Relaxed structures from a DFT study of cleavage through a sheet of interstitial H in the (111) plane of Cu (Fm-3m); 18.09 H per nm² or 1 per primitive cell of the plane, neutral cell, cut between atomic planes 2.06 Å apart

They can include metastable forms, forms that only their symmetry keeps from distorting, and reference structures, such as a clean host or a free molecule. Many lattices were held, and may come from another functional. Learned potentials proposed many of the starting structures, and made any amorphous part.

A slab (7 Cu and 1 H atoms), relaxed in r2SCAN with the first atom held:
8
Lattice="2.5267 0 0 1.2634 2.1882 0 0 0 24.9" pbc="T T F"
Cu 1.266 0.73 12.439
Cu 1.266 0.73 6.295
Cu 2.529 1.459 8.336
Cu 0.002 0 10.389
Cu 2.529 1.459 14.499
Cu 0.002 0 16.551
H 2.529 1.459 17.989
Cu 1.266 0.73 18.973

A slab (7 Cu and 1 H atoms), relaxed in r2SCAN with the first atom held:
8
Lattice="2.5267 0 0 1.2634 2.1882 0 0 0 24.9" pbc="T T F"
Cu 1.262 0.732 12.439
Cu 1.261 0.732 6.302
Cu 2.524 1.461 8.341
Cu 2.525 0.003 10.391
Cu 2.525 1.462 14.496
Cu 2.526 0.003 16.595
H 1.26 0.732 17.524
Cu 1.204 0.699 19.303

A slab (7 Cu and 1 H atoms), relaxed in r2SCAN with the first atom held:
8
Lattice="2.5267 0 0 1.2634 2.1882 0 0 0 24.9" pbc="T T F"
Cu 1.262 0.73 12.439
Cu 1.262 0.734 6.298
Cu 2.525 1.462 8.337
Cu 2.526 0.002 10.388
Cu 2.524 1.461 14.496
Cu 2.525 0.002 16.55
Cu 1.257 0.74 18.685
H 2.518 1.472 19.529

A periodic cell of the crystal with a sheet of the guest (7 Cu and 1 H atoms), relaxed in r2SCAN with its height free:
8
Lattice="2.5267 0 0 1.2634 2.1882 0 -1.2634 0.7294 14.9963" pbc="T T T"
Cu 1.257 0.712 1.293
Cu 2.52 1.445 3.327
Cu 1.257 2.18 5.383
Cu 1.257 0.727 7.44
Cu -0.006 1.462 9.495
Cu 1.257 2.196 11.55
Cu 1.257 0.744 13.654
H -0.006 1.475 14.568

A periodic cell of the crystal with a sheet of the guest (7 Cu and 1 H atoms), relaxed in r2SCAN with its height free:
8
Lattice="2.5267 0 0 1.2634 2.1882 0 -1.2634 0.7294 14.7681" pbc="T T T"
H 2.495 1.431 0.022
Cu 1.231 0.713 1.227
Cu 2.495 1.442 3.295
Cu 1.231 2.168 5.353
Cu 1.231 0.702 7.409
Cu -0.032 1.425 9.468
Cu 1.231 2.152 11.526
Cu 1.231 0.692 13.597
